Relaxed structures from a DFT study of Cu on Ga's site at the Ga core of the 90° Shockley partial in GaAs (F-43m)

They can include metastable forms and reference structures, such as a clean host or a free molecule. Learned potentials proposed many of the starting structures, and made any amorphous part.

The defect in the dipole's cell (As288CuGa287, charge -2), relaxed in r2SCAN:
576
Lattice="19.6274 -19.6999 0.0151 21.968 19.6999 -0.0305 0 0 16.0337" pbc="T T T"
As 20.456 -16.827 0.045
Ga 22.742 -15.995 0.037
As 15.683 -13.538 0.028
As 22.634 -13.538 0.02
Ga 18.002 -12.716 0.026
Ga 24.912 -12.674 0.006
As 10.979 -10.259 0.03
As 17.969 -10.255 0.016
Ga 13.312 -9.424 0.008
Ga 20.287 -9.436 0.008
As 20.319 -6.977 0.001
Ga 8.619 -6.103 0.025
Ga 15.697 -6.137 0.003
As 36.235 -3.78 -0.008
As 8.555 -3.634 0.03
Ga 3.834 -2.873 0.042
As 38.258 -0.433 0.002
As 35.455 2.819 0.024
As 7.656 2.897 0.006
Ga 30.6 3.601 0.041
Ga 37.765 3.701 0.016
As 30.601 6.093 0.013
As 23.573 6.16 -0.013
Ga 32.939 6.949 0.005
Ga 18.971 6.975 -0.016
Ga 25.909 6.972 -0.008
As 19.01 9.429 -0.005
As 25.95 9.437 -0.002
Ga 14.436 10.224 0.004
Ga 21.312 10.254 -0.006
Ga 28.28 10.263 0.008
As 14.409 12.658 0.037
As 21.286 12.71 0.003
As 28.265 12.734 0.002
Ga 16.694 13.483 -0.012
Ga 23.59 13.536 0.002
As 23.496 15.991 0.008
Ga 18.861 16.802 0.001
As 3.518 -0.418 0.127
Ga 1.184 0.419 0.086
Ga 8.088 0.445 0.115
Ga 31.887 -3.008 0.151
Cu 13.949 0.615 0.16
As 32.451 -0.62 0.625
Ga 11.713 0.686 1.543
As 34.699 -0.604 1.788
As 12.233 -3.61 1.882
As 28.752 -0.467 1.883
Ga 24.299 0.421 1.913
As 10.98 2.997 1.933
Ga 8.709 7.022 1.946
As 16.991 -16.823 2.044
Ga 19.293 -15.993 2.043
As 19.174 -13.539 2.028
As 26.053 -13.499 1.996
Ga 14.469 -12.757 2.031
Ga 21.477 -12.718 2.02
As 14.464 -10.272 2.02
As 21.439 -10.263 2.009
As 28.308 -10.25 1.982
Ga 30.617 -9.493 1.987
Ga 9.813 -9.404 2.037
Ga 16.797 -9.441 2.021
Ga 23.74 -9.432 2.004
As 30.605 -7.072 1.986
As 16.834 -6.972 2.019
As 23.765 -6.981 1.994
As 9.824 -6.913 2.029
Ga 19.169 -6.155 2.006
Ga 26.071 -6.168 1.984
Ga 12.171 -6.084 1.961
As 5.053 -3.67 2.049
As 19.288 -3.696 2.004
As 26.159 -3.714 1.971
Ga 35.107 -3.019 2.011
Ga 21.624 -2.861 1.984
Ga 28.466 -2.924 1.973
Ga 14.646 -2.835 1.987
As 14.936 -0.409 1.994
As 21.936 -0.412 1.966
Ga 17.298 0.405 1.954
Ga 39.286 0.421 2.026
As 4.26 2.869 2.025
As 17.647 2.857 1.966
As 24.621 2.868 1.967
Ga 34.154 3.556 2.015
Ga 19.967 3.686 1.975
Ga 27.005 3.654 1.975
Ga 6.506 3.763 1.986
Ga 13.236 3.862 1.96
As 20.104 6.147 1.989
As 27.082 6.128 1.988
As 34.099 6.063 2.005
As 13.269 6.273 1.999
Ga 29.433 6.933 2.023
Ga 15.578 6.997 1.99
Ga 22.419 6.978 1.992
As 15.583 9.43 2.007
As 22.467 9.438 2
As 29.458 9.422 2.011
Ga 17.871 10.256 2.002
Ga 24.786 10.265 2.002
As 17.83 12.702 2.01
As 24.77 12.728 2.008
Ga 20.118 13.528 2.005
Ga 27.091 13.566 2.012
As 20.01 15.979 2.009
Ga 22.293 16.814 2.006
As 21.985 19.272 2.021
Ga 32.895 -6.297 2.084
Ga 7.377 -2.791 2.075
Ga 4.716 0.425 2.098
As 31.7 2.762 2.097
As 32.857 -3.876 2.179
As 7.117 -0.33 2.221
Ga 31.023 0.37 2.324
As 11.779 -0.396 3.772
Ga 11.177 -2.795 3.936
As 25.332 -0.425 3.946
Ga 27.647 0.381 3.882
As 9.847 6.25 3.948
As 20.448 -16.832 4.046
Ga 22.738 -16.001 4.043
As 15.674 -13.554 4.033
As 22.621 -13.55 4.025
Ga 17.995 -12.73 4.029
Ga 24.909 -12.721 4.015
As 10.979 -10.274 4.035
As 17.968 -10.269 4.019
As 24.863 -10.276 4.006
Ga 27.157 -9.473 3.991
Ga 13.303 -9.405 4.019
Ga 20.284 -9.447 4.013
As 20.32 -6.989 4.003
As 27.152 -7.042 3.989
As 13.323 -6.918 3.998
Ga 29.461 -6.325 3.988
Ga 22.631 -6.156 3.995
Ga 15.677 -6.124 4.025
Ga 8.674 -6.022 4.043
As 29.45 -3.915 3.963
As 15.764 -3.659 4.028
As 22.744 -3.701 3.982
Ga 3.798 -2.879 4.038
Ga 18.135 -2.853 4.001
Ga 25.058 -2.877 3.97
As 3.476 -0.422 4.038
As 18.409 -0.401 4
As 38.081 -0.432 3.966
Ga 1.142 0.412 4.034
Ga 20.788 0.418 3.975
Ga 35.681 0.393 3.984
As 28.141 2.815 4
As 35.411 2.846 4.014
As 14.275 2.879 3.957
As 21.117 2.867 3.975
As 7.579 3 4.015
Ga 16.571 3.688 3.988
Ga 23.463 3.691 3.974
Ga 37.748 3.684 4.006
Ga 9.853 3.824 3.973
As 16.674 6.145 3.999
As 23.583 6.155 3.988
Ga 32.939 6.93 4.017
Ga 12.137 7.039 4.002
Ga 18.973 6.97 3.997
Ga 25.92 6.973 3.991
As 19.005 9.425 4.005
As 25.966 9.446 4
As 12.127 9.459 3.999
Ga 14.441 10.205 4.02
Ga 21.306 10.254 4.005
Ga 28.299 10.286 4.011
As 21.272 12.709 4.011
As 28.308 12.772 4.011
Ga 16.68 13.508 4.022
Ga 23.575 13.531 4.008
As 23.468 15.986 4.01
Ga 18.84 16.817 4.007
As 36.213 -3.744 4.056
As 8.697 -3.513 4.053
Ga 14.073 0.402 4.098
Ga 30.566 3.608 4.094
As 30.589 6.094 4.053
As 14.419 12.628 4.055
Ga 31.671 -3.044 4.169
Ga 8.085 0.615 4.331
As 31.138 -0.641 4.587
Ga 10.299 0.62 5.392
As 28.861 -0.636 5.735
Ga 28.406 -3.034 5.95
As 10.951 2.938 5.934
As 16.956 -16.834 6.048
Ga 19.267 -16.011 6.045
As 19.158 -13.553 6.037
As 26.043 -13.504 6.034
Ga 14.504 -12.72 6.039
Ga 21.464 -12.733 6.03
As 21.425 -10.276 6.019
As 28.303 -10.255 5.996
As 14.483 -10.25 6.019
Ga 30.605 -9.471 6.017
Ga 9.818 -9.411 6.041
Ga 16.813 -9.438 6.024
Ga 23.725 -9.448 6.007
As 30.591 -7.051 6.018
As 16.851 -6.978 6.012
As 23.744 -6.999 6.001
As 9.829 -6.917 6.043
Ga 19.18 -6.155 6.005
Ga 26.047 -6.202 5.993
Ga 12.175 -6.071 6.022
As 26.104 -3.757 5.981
As 5.007 -3.708 6.034
As 19.302 -3.698 5.989
As 12.23 -3.582 6.025
Ga 21.636 -2.865 5.988
Ga 35.038 -2.897 6.048
Ga 7.309 -2.82 6.037
As 21.936 -0.415 5.97
As 34.718 -0.446 6.029
Ga 24.27 0.427 5.964
Ga 39.227 0.405 6.003
As 4.237 2.871 6.037
As 17.686 2.865 5.998
As 24.603 2.873 5.985
Ga 13.24 3.734 5.973
Ga 20.003 3.687 5.989
Ga 26.972 3.681 5.982
Ga 6.496 3.757 6.041
As 20.116 6.148 5.998
As 27.072 6.147 6.002
As 34.15 6.138 6.023
As 13.257 6.18 5.986
Ga 8.704 7.012 5.969
Ga 15.557 6.975 6.006
Ga 22.43 6.972 5.996
Ga 29.421 6.957 6.04
As 15.572 9.415 6.026
As 22.467 9.431 6.004
As 29.455 9.437 6.023
Ga 17.863 10.249 6.01
Ga 24.784 10.249 6.005
As 17.824 12.697 6.023
As 24.754 12.709 6.008
Ga 20.109 13.54 6.012
Ga 27.069 13.537 6.008
As 20.002 15.995 6.016
Ga 22.287 16.825 6.012
As 21.978 19.283 6.005
Ga 32.889 -6.275 6.062
As 32.835 -3.858 6.119
Ga 14.641 -2.794 6.058
As 6.762 -0.409 6.122
Ga 4.484 0.408 6.084
Ga 17.319 0.417 6.057
As 31.884 2.837 6.097
Ga 34.227 3.668 6.056
As 14.939 -0.342 6.226
Ga 32.384 0.427 6.35
As 10.202 -0.395 7.673
Ga 10.82 -2.786 7.931
As 25.472 -0.424 7.911
Ga 27.88 0.396 7.859
Ga 9.872 3.784 7.946
Ga 22.717 -16.005 8.047
As 15.677 -13.55 8.048
As 22.618 -13.549 8.036
Ga 17.996 -12.727 8.045
Ga 24.896 -12.689 8.025
As 17.968 -10.265 8.032
As 24.861 -10.25 8.016
Ga 13.313 -9.431 8.028
Ga 20.284 -9.442 8.024
Ga 27.16 -9.449 7.998
As 13.356 -6.956 8.003
As 20.318 -6.982 8.015
As 27.163 -7.015 8.002
Ga 15.704 -6.151 8.02
Ga 22.633 -6.153 8.008
Ga 29.461 -6.236 8.014
Ga 8.598 -6.126 8.046
As 29.475 -3.814 7.989
As 15.831 -3.695 8.01
As 22.75 -3.693 7.997
As 36.19 -3.73 8.047
Ga 18.189 -2.873 8.005
Ga 25.071 -2.865 7.988
As 18.536 -0.429 7.993
As 38.175 -0.428 8.035
Ga 20.851 0.419 7.981
As 28.178 2.842 7.962
As 35.431 2.805 8.045
As 7.634 2.877 8.016
As 21.134 2.87 7.997
As 14.361 3.011 8.006
Ga 23.469 3.7 7.995
Ga 37.737 3.684 8.037
Ga 16.643 3.759 8.006
As 30.599 6.092 8.039
As 9.841 6.217 7.965
As 16.709 6.195 8.01
As 23.58 6.157 8.004
Ga 32.943 6.935 8.035
Ga 12.139 6.998 7.987
Ga 19.002 7.001 8.004
Ga 25.913 6.966 8.011
As 12.132 9.426 7.991
As 19.02 9.448 8.012
As 25.947 9.429 8.015
Ga 14.428 10.233 8.028
Ga 21.319 10.269 8.008
Ga 28.274 10.25 8.03
As 21.281 12.722 8.012
As 28.25 12.716 8.021
Ga 16.666 13.528 8.019
Ga 23.584 13.541 8.013
As 23.481 15.995 8.013
Ga 18.827 16.818 8.021
As 20.432 -16.835 8.052
As 10.981 -10.269 8.05
As 8.51 -3.668 8.051
Ga 31.741 -2.994 8.118
Ga 3.816 -2.872 8.05
As 3.472 -0.421 8.125
Ga 35.806 0.327 8.11
Ga 1.13 0.407 8.067
Ga 7.916 0.395 8.104
Ga 30.592 3.601 8.075
As 14.393 12.668 8.064
Ga 13.887 0.63 8.29
As 32.225 -0.683 8.442
Ga 11.654 0.619 9.335
As 12.249 -3.574 9.88
As 28.732 -0.477 9.945
Ga 24.321 0.418 9.934
As 10.973 2.94 9.923
As 19.172 -13.544 10.047
As 26.048 -13.508 10.012
Ga 21.474 -12.723 10.04
As 14.467 -10.276 10.038
As 21.435 -10.266 10.029
As 28.305 -10.243 9.996
Ga 30.615 -9.479 10.002
Ga 16.8 -9.446 10.037
Ga 23.734 -9.435 10.024
As 30.607 -7.059 10.001
As 16.842 -6.979 10.035
As 23.755 -6.983 10.015
As 9.833 -6.906 10.043
Ga 19.176 -6.159 10.022
Ga 26.059 -6.173 10.006
Ga 12.181 -6.058 9.97
As 19.305 -3.7 10.019
As 26.143 -3.721 10
Ga 21.639 -2.86 10.003
Ga 28.448 -2.93 9.993
Ga 14.693 -2.811 9.992
As 21.965 -0.412 9.983
Ga 17.503 0.411 10.02
Ga 39.309 0.41 10.032
As 4.242 2.866 10.035
As 17.712 2.871 10.008
As 24.629 2.868 9.991
Ga 20.014 3.701 10.006
Ga 27.01 3.655 9.997
Ga 6.492 3.75 9.991
Ga 13.217 3.831 9.986
As 34.104 6.046 10.033
As 27.087 6.13 10.009
As 20.124 6.158 10.008
As 13.27 6.251 10.009
Ga 8.699 7.029 9.96
Ga 15.575 7.001 10.015
Ga 22.434 6.987 10.009
As 15.58 9.436 10.025
As 22.472 9.445 10.014
As 29.464 9.422 10.033
Ga 17.868 10.264 10.015
Ga 24.788 10.268 10.018
As 17.828 12.709 10.018
As 24.765 12.73 10.02
Ga 20.116 13.535 10.018
Ga 27.083 13.564 10.028
As 20.011 15.983 10.014
Ga 22.292 16.815 10.017
As 22.008 19.273 10.038
As 16.983 -16.832 10.062
Ga 19.282 -16 10.06
Ga 14.468 -12.762 10.053
Ga 9.819 -9.4 10.055
Ga 32.885 -6.22 10.096
As 32.854 -3.798 10.142
As 5.035 -3.674 10.06
Ga 7.355 -2.799 10.098
Ga 35.094 -2.827 10.061
As 15.218 -0.4 10.056
As 34.647 -0.44 10.101
Ga 4.673 0.42 10.113
As 31.72 2.729 10.106
Ga 34.178 3.527 10.062
Ga 29.44 6.93 10.051
As 7.055 -0.344 10.254
Ga 31.047 0.323 10.274
As 11.801 -0.369 11.644
Ga 11.204 -2.75 11.942
Ga 27.631 0.389 11.915
Ga 35.967 0.38 11.93
Ga 9.846 3.828 11.934
As 22.626 -13.549 12.045
Ga 18.006 -12.719 12.048
Ga 24.913 -12.72 12.031
As 17.974 -10.261 12.04
As 24.867 -10.274 12.023
Ga 27.16 -9.467 12.007
Ga 13.304 -9.398 12.031
Ga 20.289 -9.441 12.033
As 20.322 -6.984 12.026
As 27.157 -7.036 12.008
As 13.328 -6.908 12.006
Ga 29.466 -6.31 12.002
Ga 22.632 -6.152 12.018
Ga 15.684 -6.119 12.032
As 29.467 -3.901 11.98
As 15.785 -3.658 12.034
As 22.746 -3.698 12.012
As 36.243 -3.736 12.031
Ga 18.159 -2.855 12.016
Ga 25.061 -2.876 12.002
As 25.324 -0.424 11.986
Ga 20.859 0.419 12.015
As 28.147 2.816 12.022
As 14.281 2.873 11.967
As 21.137 2.872 12.01
As 7.579 2.989 12.018
Ga 16.573 3.687 12.007
Ga 23.474 3.699 11.999
Ga 37.761 3.699 12.032
As 16.679 6.145 12.013
As 23.59 6.162 12.008
As 9.846 6.255 11.952
Ga 32.944 6.93 12.032
Ga 18.976 6.972 12.01
Ga 25.924 6.982 12.009
Ga 12.135 7.05 12
As 19.009 9.425 12.014
As 12.129 9.471 12.007
As 25.969 9.454 12.017
Ga 14.438 10.233 12.031
Ga 21.309 10.257 12.018
Ga 28.303 10.295 12.028
As 21.277 12.711 12.022
As 28.312 12.781 12.024
Ga 16.691 13.524 12.029
Ga 23.579 13.535 12.023
As 23.474 15.989 12.024
Ga 18.878 16.817 12.032
As 20.451 -16.831 12.065
Ga 22.741 -16.003 12.061
As 15.691 -13.542 12.052
As 10.982 -10.271 12.053
Ga 8.68 -6.009 12.053
As 8.714 -3.501 12.059
Ga 3.805 -2.878 12.058
As 3.51 -0.418 12.091
As 18.524 -0.413 12.058
As 38.293 -0.429 12.071
Ga 1.175 0.415 12.061
Ga 14.105 0.386 12.066
As 35.462 2.828 12.059
Ga 30.589 3.57 12.103
As 30.6 6.072 12.075
As 14.421 12.661 12.055
Ga 31.696 -3.029 12.161
Ga 8.116 0.606 12.331
As 31.22 -0.627 12.641
Ga 10.383 0.644 13.318
As 28.901 -0.603 13.745
As 10.943 2.969 13.905
As 26.056 -13.499 14.05
Ga 21.476 -12.722 14.049
As 21.436 -10.266 14.039
As 14.485 -10.241 14.035
As 28.314 -10.247 14.012
Ga 30.615 -9.457 14.03
Ga 16.814 -9.427 14.04
Ga 23.735 -9.437 14.025
As 16.848 -6.968 14.03
As 23.757 -6.988 14.022
As 30.61 -7.032 14.029
Ga 19.178 -6.152 14.027
Ga 26.063 -6.189 14.013
Ga 12.184 -6.053 14.029
As 19.297 -3.697 14.02
As 26.138 -3.744 14.007
As 12.261 -3.569 14.022
Ga 28.443 -2.996 13.964
Ga 21.631 -2.864 14.015
Ga 35.106 -2.913 14.026
As 34.89 -0.451 13.951
As 21.942 -0.415 14.026
Ga 17.299 0.396 14.036
Ga 24.263 0.434 14
As 17.662 2.851 14.019
As 24.607 2.879 14.01
Ga 19.979 3.685 14.01
Ga 26.975 3.692 13.997
Ga 6.516 3.76 14.048
Ga 13.229 3.761 13.966
As 20.11 6.147 14.015
As 34.157 6.147 14.041
As 13.252 6.202 13.982
As 27.074 6.156 14.02
Ga 8.717 7.017 13.98
Ga 15.552 6.981 14.014
Ga 22.425 6.974 14.012
Ga 29.425 6.958 14.049
As 15.575 9.422 14.03
As 22.467 9.434 14.02
As 29.459 9.441 14.037
Ga 17.869 10.24 14.02
Ga 24.785 10.256 14.022
As 17.842 12.684 14.021
As 24.761 12.717 14.025
Ga 20.126 13.529 14.032
Ga 27.079 13.549 14.024
As 20.032 15.979 14.035
Ga 22.313 16.819 14.04
As 16.987 -16.826 14.074
Ga 19.288 -15.997 14.071
As 19.173 -13.541 14.057
Ga 14.51 -12.71 14.05
Ga 9.819 -9.399 14.054
As 9.837 -6.905 14.053
Ga 32.909 -6.257 14.076
As 32.882 -3.828 14.122
As 5.027 -3.694 14.053
Ga 7.34 -2.817 14.051
Ga 14.673 -2.748 14.052
Ga 4.559 0.418 14.133
Ga 39.384 0.428 14.051
As 31.929 2.805 14.127
As 4.257 2.875 14.058
Ga 34.263 3.68 14.054
As 22.082 19.283 14.064
As 6.87 -0.394 14.191
As 14.93 -0.316 14.219
Ga 32.625 0.416 14.35
As 10.492 -0.327 15.689
Ga 10.89 -2.772 15.949
As 25.466 -0.419 15.932
Ga 27.867 0.407 15.85
Ga 9.892 3.791 15.941
As 24.883 -10.231 16.031
Ga 27.186 -9.426 16.015
As 13.352 -6.95 16.016
As 27.204 -6.981 16.018
Ga 22.635 -6.151 16.026
Ga 29.51 -6.186 16.028
As 15.809 -3.683 16.029
As 22.752 -3.693 16.018
As 29.567 -3.734 16.01
Ga 18.163 -2.868 16.028
Ga 25.073 -2.861 16.001
As 18.471 -0.422 16.018
Ga 20.8 0.419 16.012
Ga 35.943 0.373 15.956
As 28.181 2.848 15.974
As 14.211 2.93 16
As 21.115 2.868 16.014
Ga 16.513 3.698 16
Ga 23.455 3.703 16.01
As 9.855 6.222 15.981
As 16.673 6.152 16.015
Ga 12.15 7.006 15.997
As 12.137 9.432 16.005
